Relaxed structures from a DFT study of randomly placed Al atoms on Cu sites in Cu3Al (Pmmn); 6.2 per 100 lattice sites, or 8% of the Cu sites

They can include metastable forms, forms that only their symmetry keeps from distorting, and reference structures, such as a clean host or a free molecule. Many lattices were held, and may come from another functional. Learned potentials proposed many of the starting structures, and made any amorphous part.

A periodic cell (60 Al and 132 Cu atoms), relaxed in PBEsol with the lattice free:
192
Lattice="-8.3383 -10.3666 0.0101 -8.3525 5.2036 -9.0575 8.343 -5.1783 -9.0341" pbc="T T T"
Cu -8.341 -9.054 -17.337
Al -4.175 -3.958 -17.305
Cu -0.011 -1.263 -17.334
Cu -6.285 -10.343 -16.566
Al -6.265 -7.755 -16.565
Cu -6.24 -5.153 -16.567
Cu -2.099 -5.14 -16.557
Al -2.03 -2.516 -16.544
Cu -8.319 -7.765 -15.06
Cu -4.169 -7.81 -15.071
Cu -4.183 -2.648 -15.091
Al -0.014 0.014 -15.056
Al -4.172 -5.257 -14.966
Cu 0.01 -2.588 -15.047
Al -4.087 -0.12 -15.011
Cu -6.266 -9.071 -14.293
Al -2.087 -9.071 -14.273
Cu -10.415 -6.464 -14.284
Cu -6.274 -6.476 -14.289
Cu -2.087 -6.489 -14.299
Cu -6.274 -3.888 -14.305
Cu -2.087 -3.886 -14.305
Cu -6.27 -1.299 -14.305
Cu -2.058 -1.303 -14.286
Cu 2.06 -1.294 -14.304
Cu -2.102 1.311 -14.308
Cu -4.153 -9.065 -12.856
Al -8.347 -3.796 -12.851
Cu -4.166 -11.67 -12.835
Cu -8.352 -9.066 -12.798
Cu -12.526 -6.474 -12.815
Al -8.345 -6.536 -12.843
Cu -4.177 -6.516 -12.813
Cu -0.025 -6.467 -12.83
Cu -4.184 -3.875 -12.828
Cu 0.006 -3.876 -12.814
Cu -8.351 -1.27 -12.808
Cu -4.158 -1.304 -12.809
Cu 0.001 -1.301 -12.805
Cu -4.205 1.317 -12.838
Cu -6.267 -10.379 -12.066
Cu -2.072 -10.351 -12.05
Al 1.953 -7.788 -12.082
Cu -6.315 -5.169 -12.058
Cu -2.085 -5.168 -12.081
Cu 2.088 -5.197 -12.069
Al -2.074 -2.593 -12.056
Al 2.09 -2.595 -12.065
Cu -2.097 0.002 -12.075
Al -10.51 -7.813 -12.007
Al -6.179 -7.835 -12.004
Cu -10.399 -5.163 -12.047
Al -6.188 -2.521 -12.019
Cu -6.259 0.027 -12.034
Al -2.084 -7.721 -11.934
Al -6.274 2.62 -11.875
Al -4.169 -10.287 -10.67
Al -4.173 -5.217 -10.659
Al 0.002 -10.362 -10.569
Al -8.347 -10.348 -10.555
Cu -8.336 -7.755 -10.564
Al -0.002 -5.178 -10.566
Al 4.178 -5.076 -10.634
Cu -8.354 -2.568 -10.568
Cu -4.151 -2.595 -10.562
Al -8.357 0.031 -10.553
Al -4.174 0.01 -10.554
Cu -0.023 -12.956 -10.527
Cu -4.176 -12.907 -10.533
Cu -4.163 -7.754 -10.498
Cu -0.002 -7.764 -10.522
Al 4.171 -7.773 -10.508
Al -12.518 -5.176 -10.534
Cu -12.531 -2.615 -10.503
Cu 0.014 -2.584 -10.536
Cu -8.366 2.619 -10.514
Cu -4.182 2.607 -10.527
Al -8.351 -5.16 -10.42
Cu -2.089 -14.236 -9.766
Cu -6.245 -11.612 -9.791
Cu -2.097 -11.634 -9.783
Cu -10.419 -9.06 -9.791
Cu -6.25 -9.073 -9.764
Cu -2.088 -9.066 -9.761
Cu 2.115 -9.068 -9.782
Cu -10.433 -6.459 -9.78
Cu 2.106 -6.464 -9.793
Cu -6.253 -6.442 -9.809
Cu -2.086 -6.439 -9.754
Cu 6.231 -6.449 -9.788
Cu -14.614 -3.875 -9.759
Cu -10.435 -3.878 -9.787
Cu -6.254 -3.859 -9.795
Cu -2.086 -3.883 -9.792
Cu 2.089 -3.903 -9.796
Cu -6.272 -1.263 -9.786
Cu -2.082 -1.28 -9.813
Cu -10.436 -1.24 -9.792
Cu -6.277 1.3 -9.751
Cu 2.086 -11.629 -9.731
Cu -14.612 -6.429 -9.735
Al -4.175 -3.861 -8.351
Cu 0.019 -11.665 -8.338
Al -4.171 -11.566 -8.325
Cu 0.006 -9.053 -8.336
Cu -8.33 -9.038 -8.308
Cu -4.176 -9.034 -8.277
Cu -12.512 -6.471 -8.299
Cu -8.349 -6.481 -8.293
Cu -0.009 -6.469 -8.311
Cu 4.167 -6.507 -8.265
Cu -4.164 -6.44 -8.289
Cu -12.519 -3.891 -8.285
Cu -0.028 -3.905 -8.306
Al 4.178 -3.935 -8.283
Cu -8.353 -3.843 -8.287
Cu -12.527 -1.314 -8.28
Cu -8.368 -1.259 -8.314
Cu -4.178 -1.296 -8.333
Cu -0.002 -1.244 -8.327
Cu -8.368 1.324 -8.295
Cu -4.18 1.339 -8.34
Al -6.251 -7.682 -7.617
Cu -6.233 -5.116 -7.553
Al 1.943 -2.582 -7.642
Al -10.436 -2.527 -7.615
Cu -6.286 0.031 -7.56
Cu -2.106 0.032 -7.604
Al -1.956 -12.938 -7.481
Cu -2.08 -10.353 -7.542
Al -10.43 -7.756 -7.545
Al -2.084 -7.753 -7.526
Al 2.016 -7.731 -7.504
Cu 2.092 -5.175 -7.502
Cu 6.259 -5.163 -7.527
Cu -10.422 -5.148 -7.517
Cu -2.123 -5.141 -7.528
Al -6.341 -2.512 -7.522
Al -2.003 -2.519 -7.525
Al -6.267 2.611 -7.53
Cu -6.248 -10.323 -7.436
Al 0.005 -10.377 -6.185
Al -4.179 0.075 -6.186
Al -12.594 -5.236 -6.065
Al -8.263 -5.221 -6.067
Al -0.087 -5.249 -6.053
Cu -4.169 -2.583 -6.102
Cu 4.148 -2.588 -6.092
Al -0.127 0.022 -6.088
Al -4.029 -10.292 -5.958
Cu -8.34 -7.774 -6.042
Cu -4.17 -7.76 -6.025
Cu -0.013 -7.793 -6.031
Cu -8.374 -2.601 -6.032
Cu 0.032 -2.603 -6
Al -8.356 0.004 -6.034
Cu -4.176 2.603 -6.043
Al -4.17 -5.201 -5.948
Cu -10.439 -9.048 -5.268
Cu -10.421 -6.457 -5.286
Cu -6.254 -6.45 -5.267
Cu -6.251 -3.863 -5.277
Cu -2.084 -3.874 -5.268
Cu -6.267 -1.263 -5.29
Cu -2.096 -1.274 -5.282
Cu -6.261 1.295 -5.281
Al -6.242 -11.646 -5.215
Al -6.265 -8.95 -5.212
Cu -2.047 -9.045 -5.228
Cu -2.099 -6.479 -5.245
Al 2.095 -3.983 -5.219
Al -4.176 -1.285 -3.91
Cu -8.337 -9.054 -3.768
Cu -8.338 -6.489 -3.782
Cu -4.198 -6.498 -3.788
Cu -8.376 -3.895 -3.797
Cu 0.037 -3.896 -3.779
Cu -4.17 -3.824 -3.758
Cu 0.032 -1.278 -3.788
Cu -4.171 1.314 -3.831
Cu -4.175 -9.056 -3.733
Cu -6.248 -10.336 -2.986
Al -10.43 -7.764 -3.017
Cu -6.264 -5.153 -3.037
Cu -2.083 -5.157 -3.027
Al -1.951 -2.61 -3.035
Cu -2.081 -0.007 -3.034
Al -6.268 -7.696 -2.859
Al -2.165 -7.706 -2.948
Al -4.174 -5.324 -1.594
Al -0.007 0.005 -1.505
Cu -2.114 -3.884 -0.734

A periodic cell (60 Al and 132 Cu atoms), relaxed in PBEsol with the lattice free:
192
Lattice="-12.5467 -0.0031 -0.0046 -0.0058 -10.3637 -9.0065 0.0008 -10.383 9.0288" pbc="T T T"
Cu -10.474 -10.37 -7.522
Cu -6.262 -10.374 -7.501
Cu -2.105 -10.393 -7.495
Al -8.367 -10.423 -6.118
Cu -8.393 -12.955 -5.958
Cu -4.191 -12.948 -6.012
Al -4.191 -10.364 -6.019
Al -0.014 -10.255 -5.998
Cu -8.383 -7.8 -6.003
Cu -4.184 -7.77 -5.998
Cu -0.013 -7.741 -5.99
Al -12.522 -12.924 -5.878
Cu -2.084 -14.303 -5.252
Cu -2.102 -11.693 -5.265
Cu -10.46 -6.449 -5.281
Cu -2.108 -6.445 -5.254
Cu -10.46 -14.272 -5.247
Cu -6.283 -14.256 -5.232
Cu -6.277 -11.657 -5.228
Cu -10.456 -11.633 -5.248
Cu -10.449 -9.077 -5.237
Cu -6.298 -9.082 -5.212
Cu -2.122 -9.031 -5.23
Cu -6.279 -6.461 -5.206
Cu -4.197 -14.268 -3.756
Al -8.372 -9.072 -3.784
Al -4.249 -8.981 -3.772
Cu -0.011 -9.019 -3.756
Cu -8.386 -6.471 -3.766
Cu -0.02 -6.421 -3.782
Cu -12.529 -14.28 -3.718
Cu -8.376 -14.265 -3.738
Cu -8.366 -11.66 -3.745
Cu -4.183 -11.67 -3.73
Cu -12.538 -11.641 -3.745
Cu -4.18 -6.441 -3.737
Al -2.093 -10.384 -3.103
Al -10.543 -7.642 -3.078
Cu -10.449 -15.595 -2.953
Cu -6.288 -15.565 -2.989
Cu -2.091 -15.602 -2.981
Al -2.098 -13.078 -2.999
Al -10.443 -12.971 -2.997
Al -6.286 -12.961 -2.99
Cu -10.435 -10.335 -2.964
Cu -6.265 -10.332 -2.977
Al -2.037 -7.642 -2.978
Cu -10.459 -5.14 -3.027
Cu -6.278 -5.133 -3.014
Cu -2.101 -5.136 -3.004
Al -6.301 -7.628 -2.907
Al -12.539 -10.367 -1.552
Cu -8.334 -18.159 -1.513
Cu -4.198 -18.179 -1.465
Cu -0.03 -18.149 -1.483
Al -4.187 -15.582 -1.483
Cu -12.544 -12.952 -1.511
Cu -8.375 -12.985 -1.456
Cu -4.187 -12.993 -1.48
Cu -8.387 -7.795 -1.522
Cu -4.167 -7.789 -1.491
Cu -0.002 -7.776 -1.471
Al -8.356 -5.18 -1.523
Al -4.187 -5.167 -1.486
Al -0.008 -5.182 -1.499
Cu -8.362 -2.598 -1.515
Cu -4.186 -2.58 -1.525
Cu -0.008 -2.598 -1.485
Al -8.366 -15.533 -1.389
Al -8.288 -10.474 -1.418
Al -4.244 -10.418 -1.376
Al -0.01 -15.506 -1.349
Cu -2.107 -11.672 -0.759
Cu -2.086 -9.118 -0.782
Al -10.437 -8.99 -0.757
Cu -10.455 -6.435 -0.765
Cu -10.459 -3.878 -0.778
Cu -10.481 -1.293 -0.751
Cu -6.275 -1.282 -0.778
Cu -10.467 -19.477 -0.699
Al -6.27 -19.474 -0.68
Cu -2.099 -19.47 -0.715
Cu -10.457 -16.881 -0.722
Cu -6.275 -16.868 -0.721
Cu -2.104 -16.863 -0.724
Cu -10.46 -14.275 -0.722
Cu -6.267 -14.28 -0.738
Cu -2.11 -14.268 -0.712
Cu -10.465 -11.67 -0.704
Cu -6.27 -11.711 -0.707
Cu -6.29 -9.059 -0.72
Cu -2.093 -6.463 -0.743
Cu -6.266 -6.447 -0.718
Cu -6.27 -3.879 -0.75
Cu -2.095 -3.893 -0.746
Cu -2.08 -1.289 -0.741
Cu -4.188 -19.457 0.748
Cu -8.359 -19.447 0.731
Al -0.053 -11.748 0.72
Cu -12.539 -6.52 0.741
Cu -8.337 -6.47 0.703
Cu -4.194 -6.477 0.743
Cu -12.53 -3.861 0.736
Cu -8.36 -3.879 0.689
Cu -8.35 -1.304 0.69
Al -4.203 -1.308 0.655
Cu -0.018 -19.457 0.76
Cu -8.364 -16.9 0.769
Cu -4.194 -16.884 0.766
Cu -0.009 -16.902 0.778
Cu -8.34 -14.279 0.786
Cu -4.214 -14.3 0.758
Cu -0.018 -14.266 0.801
Cu -8.377 -11.697 0.807
Cu -4.184 -11.713 0.776
Cu -12.52 -9.093 0.771
Cu -8.373 -9.058 0.762
Cu -4.195 -9.077 0.751
Cu -4.199 -3.874 0.751
Cu -0.003 -1.317 0.786
Al -2.162 -7.794 1.421
Al -10.383 -2.583 1.447
Al -10.464 -18.178 1.524
Al -2.104 -18.167 1.517
Cu -10.46 -15.612 1.492
Cu -6.28 -15.573 1.508
Cu -2.102 -15.59 1.503
Al -10.394 -13.107 1.547
Al -6.277 -12.984 1.521
Al -10.423 -10.372 1.536
Cu -6.277 -10.38 1.491
Cu -2.075 -10.404 1.498
Al -6.267 -7.773 1.51
Cu -6.257 -5.185 1.487
Cu -2.095 -5.213 1.476
Cu -10.456 -5.141 1.457
Al -2.079 -2.667 1.483
Al -6.355 -2.631 1.541
Al -6.275 -18.117 1.635
Al -2.198 -13.048 1.557
Al -10.362 -7.62 1.551
Al -12.54 -5.173 2.907
Al -8.36 -5.128 2.885
Al -8.364 -15.574 3.021
Al -4.195 -15.572 3.025
Al -0.009 -15.559 3.021
Cu -8.349 -12.974 3.046
Cu -4.216 -12.99 3.034
Cu -0.002 -12.986 3.003
Al -4.184 -10.387 2.983
Cu -8.347 -7.756 3.019
Cu -4.174 -7.773 3.004
Al -0.006 -7.836 3.042
Al -4.18 -5.182 3
Al -8.269 -10.368 3.096
Al -0.061 -10.468 3.179
Cu -2.098 -9.091 3.738
Cu -10.459 -14.282 3.779
Cu -6.282 -14.28 3.768
Cu -2.096 -14.283 3.785
Cu -10.441 -11.676 3.753
Cu -6.254 -11.674 3.769
Cu -2.123 -11.706 3.769
Cu -10.447 -9.104 3.773
Cu -6.247 -9.074 3.756
Cu -10.473 -6.474 3.809
Cu -6.273 -6.45 3.756
Cu -2.063 -6.5 3.761
Cu -4.184 -11.694 5.221
Cu -4.171 -9.093 5.189
Al -8.37 -6.472 5.216
Cu -4.16 -6.483 5.241
Cu -8.364 -14.258 5.258
Cu -0.006 -14.26 5.269
Cu -4.188 -14.25 5.262
Cu -12.543 -11.746 5.295
Cu -8.363 -11.695 5.259
Cu -8.344 -9.062 5.265
Cu -0.006 -9.068 5.294
Al -12.545 -6.441 5.313
Al -10.448 -12.973 6.012
Al -6.275 -12.961 5.999
Al -2.1 -12.969 6.024
Cu -10.481 -10.412 5.984
Cu -6.283 -10.364 6.014
Cu -2.041 -10.398 5.965
Al -6.174 -7.779 5.955
Al -2.169 -7.849 6.045
Al -10.45 -7.904 6.101
Al -4.096 -10.376 7.351
Al -8.447 -10.426 7.472
Al 0 -10.391 7.54

A periodic cell (60 Al and 132 Cu atoms), relaxed in PBEsol with the lattice free:
192
Lattice="-8.3447 -10.3477 0.0001 -8.3429 10.3463 0.0022 0.0019 -0.0013 -13.5543" pbc="T T T"
Cu -8.332 -9.05 -12.802
Cu -8.33 -6.475 -12.807
Cu -4.165 -3.954 -12.787
Cu -12.515 -3.867 -12.816
Cu -8.35 -3.888 -12.824
Cu -12.524 -1.308 -12.821
Cu -8.334 -1.317 -12.805
Cu -4.168 -1.274 -12.753
Cu -12.523 1.279 -12.808
Cu -8.344 1.3 -12.778
Cu -4.17 1.337 -12.766
Cu -12.52 3.819 -12.802
Cu -8.365 3.847 -12.795
Cu -4.153 3.902 -12.795
Cu -8.342 6.471 -12.809
Cu -8.348 9.035 -12.807
Cu -6.256 -5.201 -12.057
Cu -10.418 -5.145 -12.055
Al -6.252 -2.687 -12.076
Al -6.253 -0.004 -12.136
Cu -10.432 5.147 -12.064
Cu -6.26 5.183 -12.064
Al -10.413 -7.734 -12.035
Al -10.432 -2.569 -12.044
Cu -14.607 -0.02 -12.027
Cu -10.432 0.008 -12.028
Cu -2.077 0.003 -12.033
Al -6.25 2.683 -12.039
Al -10.432 7.73 -12.05
Al -6.262 -7.731 -11.932
Al -10.445 2.609 -11.911
Al -6.254 7.691 -11.926
Al -12.511 -5.16 -10.562
Al -8.33 -5.158 -10.551
Al -8.348 5.149 -10.576
Cu -8.347 -7.747 -10.509
Cu -12.5 -2.59 -10.529
Cu -8.339 -2.578 -10.538
Cu -4.172 -2.595 -10.545
Al -12.52 -0.015 -10.544
Al -8.412 -0.006 -10.497
Al -4.09 0.009 -10.479
Al -0.003 -0.007 -10.538
Cu -12.526 2.568 -10.49
Cu -8.332 2.569 -10.521
Cu -4.16 2.602 -10.521
Al -12.523 5.145 -10.535
Cu -8.356 7.742 -10.536
Cu -6.263 -6.46 -9.765
Cu -10.424 -6.403 -9.809
Cu -10.413 -3.859 -9.795
Cu -6.254 -3.837 -9.799
Cu -2.065 -1.355 -9.82
Cu -14.606 -1.346 -9.776
Cu -10.449 -1.293 -9.769
Cu -6.249 -1.259 -9.835
Cu -14.609 1.283 -9.775
Cu -6.247 1.261 -9.839
Cu -2.055 1.348 -9.815
Cu -10.434 3.869 -9.757
Cu -6.251 3.882 -9.791
Cu -10.444 6.407 -9.82
Cu -6.254 6.407 -9.759
Cu -10.455 1.278 -9.737
Cu -8.347 6.448 -8.356
Cu -8.347 -9.039 -8.269
Cu -8.329 -6.452 -8.282
Cu -12.495 -3.871 -8.312
Cu -4.196 -3.862 -8.295
Cu -8.331 -3.837 -8.287
Cu -12.513 -1.324 -8.282
Cu -8.357 -1.291 -8.302
Cu -4.149 -1.309 -8.296
Cu -12.516 1.287 -8.267
Cu -8.357 1.3 -8.298
Cu -4.147 1.326 -8.292
Cu -12.528 3.859 -8.267
Cu -8.342 3.854 -8.335
Cu -4.174 3.905 -8.309
Cu -8.343 9.011 -8.273
Al -14.576 -0.049 -7.652
Al -2.082 -0.001 -7.703
Al -10.428 -7.617 -7.607
Cu -10.397 -5.116 -7.571
Al -6.259 -5.128 -7.629
Cu -6.278 0.024 -7.597
Al -6.259 2.541 -7.62
Cu -10.48 5.129 -7.579
Al -10.426 7.62 -7.608
Al -6.26 -7.765 -7.526
Al -10.425 -2.57 -7.518
Al -6.26 -2.466 -7.541
Cu -10.424 -0.006 -7.525
Al -10.427 2.571 -7.509
Cu -6.245 5.116 -7.513
Al -6.252 7.634 -7.533
Al -8.425 5.174 -6.204
Al -12.432 -5.116 -6.077
Cu -8.356 -7.756 -6.013
Al -8.407 -5.164 -5.976
Cu -12.516 -2.572 -6.015
Cu -8.333 -2.58 -6.018
Cu -4.169 -2.576 -6.026
Al -16.606 0.004 -5.969
Al -12.447 0.007 -5.986
Al -8.33 0.012 -6.044
Al -4.328 0.014 -6.045
Cu -12.51 2.593 -6
Cu -8.323 2.606 -6.036
Cu -4.182 2.615 -6.05
Al -12.457 5.182 -5.966
Cu -8.352 7.753 -6.04
Cu -6.263 -6.424 -5.318
Cu -6.249 -3.891 -5.305
Cu -10.425 -3.841 -5.254
Cu -14.581 -1.28 -5.288
Cu -10.403 -1.279 -5.254
Cu -6.278 -1.289 -5.255
Cu -14.577 1.278 -5.275
Cu -10.402 1.291 -5.254
Cu -10.407 3.882 -5.276
Cu -6.256 6.435 -5.282
Cu -10.449 -6.435 -5.243
Al -2.111 -1.361 -5.223
Cu -6.28 1.321 -5.249
Al -2.107 1.393 -5.21
Al -6.259 3.885 -5.218
Cu -10.426 6.455 -5.246
Cu -8.36 -9.033 -3.764
Cu -8.363 -6.467 -3.769
Cu -12.495 -3.888 -3.786
Cu -8.353 -3.867 -3.774
Cu -12.493 -1.301 -3.807
Cu -8.348 -1.291 -3.792
Cu -12.515 1.297 -3.78
Cu -8.327 1.304 -3.777
Cu -4.177 1.328 -3.78
Cu -12.511 3.882 -3.78
Cu -8.333 3.868 -3.77
Cu -4.172 3.877 -3.768
Al -8.338 6.435 -3.83
Cu -8.339 9.029 -3.762
Cu -4.165 -3.849 -3.728
Cu -4.179 -1.314 -3.745
Al -6.262 -7.705 -3.117
Cu -6.255 -5.163 -3.052
Al -14.507 -2.597 -3.082
Al -6.315 -2.589 -3.066
Al -10.429 2.629 -3.078
Cu -10.431 -5.149 -3.023
Al -10.423 -2.569 -3
Cu -14.631 0.005 -2.963
Cu -10.386 0.026 -3.008
Cu -6.228 -0.002 -3.029
Cu -2.132 0.02 -3.028
Cu -10.421 5.188 -3.011
Cu -6.267 5.162 -2.998
Al -10.439 -7.699 -2.857
Al -2.095 -2.576 -2.876
Al -6.255 2.55 -2.893
Al -12.467 -0.077 -1.619
Al -8.264 -0.051 -1.551
Cu -8.323 -7.766 -1.495
Al -12.514 -5.166 -1.507
Al -8.345 -5.186 -1.524
Cu -12.505 -2.598 -1.5
Cu -8.336 -2.603 -1.492
Al -0.137 -0.001 -1.547
Al -4.175 0.107 -1.491
Cu -12.511 2.516 -1.525
Cu -8.37 2.546 -1.493
Al -12.513 5.054 -1.507
Cu -8.331 7.735 -1.521
Cu -4.175 2.625 -1.448
Al -8.351 5.108 -1.429
Al -4.21 -2.599 -1.34
Cu -6.259 -3.938 -0.771
Cu -6.243 -1.312 -0.76
Cu -6.26 -6.472 -0.748
Cu -10.422 -6.423 -0.7
Cu -10.425 -3.877 -0.745
Al -14.628 -1.374 -0.689
Cu -10.407 -1.285 -0.74
Cu -2.117 -1.276 -0.699
Al -14.605 1.342 -0.711
Al -10.416 1.287 -0.675
Cu -6.267 1.324 -0.708
Cu -2.092 1.31 -0.685
Cu -10.438 3.847 -0.732
Cu -6.258 3.908 -0.723
Cu -10.438 6.424 -0.726
Cu -6.261 6.448 -0.746

A periodic cell (48 Al and 144 Cu atoms), relaxed in PBEsol with the lattice free:
192
Lattice="-8.3682 -10.2774 -0.0004 -8.37 5.1399 -8.8633 8.3688 -5.1396 -8.8622" pbc="T T T"
Al -6.277 -7.707 -16.259
Al -2.093 -2.568 -16.259
Al -4.184 -10.277 -14.76
Cu -8.369 -7.708 -14.763
Cu -4.185 -7.709 -14.763
Al -8.37 -5.138 -14.76
Al -4.185 -5.138 -14.76
Al 0 -5.139 -14.76
Cu -4.185 -2.57 -14.763
Cu -0.001 -2.57 -14.762
Al -4.185 0.001 -14.76
Al -0.001 0 -14.76
Cu -6.277 -11.559 -14.034
Cu -6.277 -8.995 -14.035
Cu -6.277 -6.42 -14.034
Cu -2.093 -6.421 -14.034
Cu -6.277 -3.856 -14.035
Cu -2.093 -3.856 -14.034
Cu -2.093 -1.281 -14.034
Cu -2.093 1.283 -14.034
Cu -4.184 -11.566 -12.555
Cu -8.369 -8.99 -12.554
Cu -4.185 -8.99 -12.554
Cu 0 -8.991 -12.554
Cu -12.554 -6.426 -12.555
Cu -8.369 -6.426 -12.555
Cu -4.185 -6.426 -12.555
Cu 0 -6.427 -12.554
Cu -8.37 -3.851 -12.554
Cu -4.185 -3.851 -12.554
Cu -0.001 -3.851 -12.554
Cu 4.184 -3.852 -12.554
Cu -8.37 -1.287 -12.555
Cu -4.185 -1.287 -12.555
Cu -0.001 -1.288 -12.555
Cu -4.186 1.288 -12.554
Cu -6.277 -10.278 -11.826
Cu -2.092 -10.278 -11.826
Al -10.461 -7.707 -11.828
Al -6.277 -7.707 -11.828
Al -2.092 -7.708 -11.828
Cu -10.461 -5.138 -11.826
Cu -6.277 -5.138 -11.826
Cu -2.093 -5.139 -11.826
Cu 2.092 -5.139 -11.825
Al -6.277 -2.568 -11.828
Al -2.093 -2.569 -11.828
Al 2.092 -2.569 -11.827
Cu -6.277 0.001 -11.826
Cu -2.093 0 -11.826
Cu 0 -12.848 -10.331
Al -4.184 -10.278 -10.329
Al 0 -10.278 -10.329
Cu -8.369 -7.709 -10.332
Cu -4.185 -7.709 -10.331
Cu 0 -7.709 -10.331
Cu 4.185 -7.71 -10.331
Al -12.554 -5.138 -10.329
Al -8.369 -5.138 -10.329
Al -4.185 -5.139 -10.329
Al 0 -5.139 -10.328
Al 4.184 -5.139 -10.328
Cu -12.554 -2.569 -10.332
Cu -8.369 -2.569 -10.332
Cu -4.185 -2.57 -10.331
Cu 0 -2.57 -10.331
Cu 4.184 -2.571 -10.331
Al -8.369 0.001 -10.329
Al -4.185 0.001 -10.329
Al -0.001 0 -10.329
Cu -8.37 2.569 -10.332
Cu -4.185 2.569 -10.331
Cu -6.277 -11.559 -9.603
Cu -2.092 -11.56 -9.603
Cu -6.277 -8.995 -9.603
Cu -2.092 -8.995 -9.603
Cu 2.092 -8.996 -9.603
Cu -14.646 -6.42 -9.603
Cu -10.461 -6.42 -9.603
Cu -6.277 -6.42 -9.603
Cu -2.092 -6.421 -9.603
Cu 2.092 -6.421 -9.602
Cu -10.462 -3.856 -9.604
Cu -6.277 -3.856 -9.603
Cu -2.093 -3.856 -9.603
Cu 2.092 -3.857 -9.603
Cu 6.276 -3.857 -9.603
Cu -10.462 -1.281 -9.603
Cu -6.277 -1.281 -9.603
Cu -2.093 -1.282 -9.603
Cu -6.277 1.283 -9.603
Cu -2.093 1.283 -9.603
Cu 0 -14.13 -8.122
Cu -4.184 -11.566 -8.123
Cu 0 -11.566 -8.123
Cu -8.369 -8.99 -8.123
Cu -4.185 -8.99 -8.123
Cu 0 -8.991 -8.123
Cu 4.184 -8.991 -8.122
Cu -12.553 -6.426 -8.124
Cu -8.369 -6.426 -8.124
Cu -4.184 -6.426 -8.123
Cu 0 -6.427 -8.123
Cu 4.185 -6.427 -8.123
Cu -12.554 -3.85 -8.123
Cu -8.369 -3.851 -8.123
Cu -4.185 -3.851 -8.123
Cu -0.001 -3.852 -8.122
Cu 4.184 -3.852 -8.122
Cu -12.554 -1.287 -8.124
Cu -8.369 -1.287 -8.124
Cu -4.185 -1.287 -8.123
Cu 0 -1.288 -8.123
Cu -8.37 1.288 -8.123
Cu -4.185 1.288 -8.123
Cu -8.37 3.852 -8.124
Al -2.092 -12.847 -7.396
Cu -6.276 -10.278 -7.394
Cu -2.092 -10.278 -7.394
Cu 2.093 -10.278 -7.394
Al -10.461 -7.707 -7.397
Al -6.277 -7.707 -7.397
Al -2.092 -7.708 -7.396
Al 2.092 -7.708 -7.396
Cu -14.646 -5.138 -7.395
Cu -10.461 -5.138 -7.395
Cu -6.277 -5.139 -7.395
Cu -2.092 -5.139 -7.394
Cu 2.092 -5.139 -7.394
Cu 6.277 -5.14 -7.394
Al -10.461 -2.568 -7.397
Al -6.277 -2.568 -7.397
Al -2.092 -2.569 -7.396
Al 2.092 -2.569 -7.396
Cu -10.462 0.001 -7.395
Cu -6.277 0 -7.395
Cu -2.093 0 -7.394
Al -6.277 2.571 -7.397
Al -4.184 -10.278 -5.897
Cu -8.369 -7.709 -5.9
Cu -4.184 -7.709 -5.9
Cu 0 -7.709 -5.9
Al -8.369 -5.138 -5.898
Al -4.184 -5.139 -5.897
Al 0 -5.139 -5.897
Cu -8.369 -2.57 -5.9
Cu -4.185 -2.57 -5.9
Cu 0 -2.57 -5.9
Cu 4.184 -2.571 -5.899
Al -4.185 0 -5.897
Al 0 0 -5.897
Cu -4.185 2.569 -5.9
Cu -6.276 -11.559 -5.171
Cu -2.092 -11.56 -5.171
Cu -6.276 -8.995 -5.172
Cu -2.092 -8.996 -5.171
Cu -10.461 -6.42 -5.172
Cu -6.277 -6.42 -5.172
Cu -2.092 -6.421 -5.171
Cu 2.092 -6.421 -5.171
Cu -10.461 -3.856 -5.172
Cu -6.277 -3.856 -5.172
Cu -2.092 -3.856 -5.172
Cu 2.092 -3.857 -5.171
Cu -6.277 -1.281 -5.172
Cu -2.093 -1.282 -5.171
Cu -6.277 1.283 -5.172
Cu -2.093 1.283 -5.172
Cu -8.369 -8.99 -3.692
Cu -4.184 -8.99 -3.691
Cu -8.369 -6.426 -3.692
Cu -4.184 -6.426 -3.692
Cu -4.185 -3.851 -3.691
Cu 0 -3.852 -3.691
Cu -4.185 -1.287 -3.692
Cu 0 -1.288 -3.692
Cu -6.276 -10.278 -2.963
Al -10.461 -7.707 -2.966
Al -6.276 -7.707 -2.965
Al -2.092 -7.708 -2.965
Cu -6.276 -5.139 -2.963
Cu -2.092 -5.139 -2.963
Al -6.277 -2.568 -2.965
Al -2.092 -2.569 -2.965
Al 2.092 -2.569 -2.965
Cu -2.092 0 -2.963
Al -4.184 -5.139 -1.466
Al 0 0 -1.466
Cu -6.276 -8.995 -0.74
Cu -6.276 -6.42 -0.74
Cu -2.092 -3.857 -0.74
Cu -2.092 -1.282 -0.74
